Relaxed structures: Fm-3m Pt(100) on Pm-3m NbRh3(100)

2 cells of Pt(100) on 1 of NbRh3(100), with [010] along [010]; the film is strained by −1.9% and −1.9% in the plane and +3.0% along its normal. The learned potential PET-MAD placed the film on the substrate, for up to three pairs of terminations. DFT then relaxed up to 6 Å on each side of the interface, with the rest of the substrate held and the rest of the film rigid, and the same atoms of each slab alone.

The interface (Nb3Pt12Rh9), relaxed in r2SCAN+rVV10:
24
Lattice="3.8597 0 0 0 3.8597 0 0 0 34.56" pbc="T T F"
Rh 0.002 1.93 6.526
Rh 1.933 3.857 6.526
Rh 1.93 1.929 8.323
Nb 0 3.859 8.282
Rh 0.001 1.929 10.259
Rh 1.929 3.859 10.259
Rh 1.93 1.929 12.166
Nb 0 3.859 12.162
Rh 0 1.929 14.105
Rh 1.93 3.859 14.105
Rh 1.93 1.929 16.032
Nb 0 3.859 15.993
Pt 0 1.929 17.962
Pt 1.93 3.859 17.962
Pt 1.93 1.93 19.994
Pt 0 0 20.068
Pt 1.93 0 22.047
Pt 0 1.93 22.047
Pt 3.859 0 24.043
Pt 1.929 1.93 24.043
Pt 3.858 1.928 26.061
Pt 1.928 3.858 26.061
Pt 1.927 1.928 28.028
Pt 3.857 3.858 28.028

The strained slab of Fm-3m Pt(100) alone (Pt12), relaxed in r2SCAN+rVV10:
12
Lattice="3.8597 0 0 0 3.8597 0 0 0 23.04" pbc="T T F"
Pt 1.931 0.003 6.563
Pt 0.001 1.933 6.563
Pt 0.002 0.002 8.523
Pt 1.931 1.932 8.523
Pt 1.932 0.002 10.524
Pt 0.002 1.931 10.524
Pt 0.003 0.001 12.525
Pt 1.933 1.931 12.525
Pt 1.932 0 14.543
Pt 0.002 1.93 14.543
Pt 0.001 0 16.511
Pt 1.93 1.93 16.511
